Computed properties of AgBi3Se6 (P-1)

AgBi3Se6 was modelled from AgBi3O6 (P-1; itself a constructed crystal) by replacing O by Se.

Structure relaxed by r2SCAN in our DFT code. Relaxed separately: the hybrid HSE06 (our DFT code) and PBEsol (our DFT code).

Computing times, on virtual CPUs of a shared AMD EPYC server
Method | k-points | One run
r2SCAN (our DFT code) | 7×5×4 | 2 min on 2 CPUs
PBEsol (our DFT code) | 7×5×4 | 1.9 min on 1 CPU
r2SCAN (our DFT code, second run) | 7×5×4 | 1.9 min on 2 CPUs
HSE06 (our DFT code) | 7×5×4 | 3.1 min on 8 CPUs
HSE03 (our DFT code) | 7×5×4 | 3.1 min on 8 CPUs
One run is the wall time to compute the 10-atom cell from scratch, at fixed geometry with those k-points, plus any analysis of its bands, orbitals and charges, which differs between methods.

An atom moved by 0.9 Å as the cell relaxed, so its bonds may not be those that it was built with. The cell's proportions changed by 31% as it relaxed. HSE06 tends to make a metal's bands too wide and its moments too large, so a GGA is often nearer to measurement. The density of states is a broadened average over interpolated bands, and can be 20% or more from the value at the Fermi level itself.

Property | r2SCAN | HSE06 | PBEsol
Formation energy (eV/atom) | −0.235 | −0.180 | −0.197
Volume per atom (Å³) | 28.08 | 28.02 | 26.79
Bulk modulus (GPa) | n/a | n/a | 37
Density of states at E_F (states/eV per atom) | 0.28 | 0.19 | 0.34
Shear modulus (GPa) | n/a | n/a | 12
Debye temperature from elasticity (K) | n/a | n/a | 144

It has no band gap in r2SCAN, and the states at the Fermi level are mainly Se p. It has none in HSE06 or HSE03 either. PBEsol+D3(BJ) in the program VASP disagrees on the volume per atom, giving 24.70 Å³.

At 0 K, r2SCAN finds no imaginary vibration at the zone centre.

data_AgBi3Se6
_symmetry_space_group_name_H-M 'P-1'
_symmetry_Int_Tables_number 2
_cell_length_a 4.374
_cell_length_b 7.322
_cell_length_c 9.141
_cell_angle_alpha 88.76
_cell_angle_beta 77.25
_cell_angle_gamma 79.56
loop_
_atom_site_label
_atom_site_fract_x
_atom_site_fract_y
_atom_site_fract_z
Se1 0.2028 0.1508 0.2001
Se2 0.1587 0.6787 0.0954
Se3 0.4016 0.2739 0.5262
Ag1 0 0 0
Bi1 0 0 0.5
Bi2 0.689 0.4664 0.2228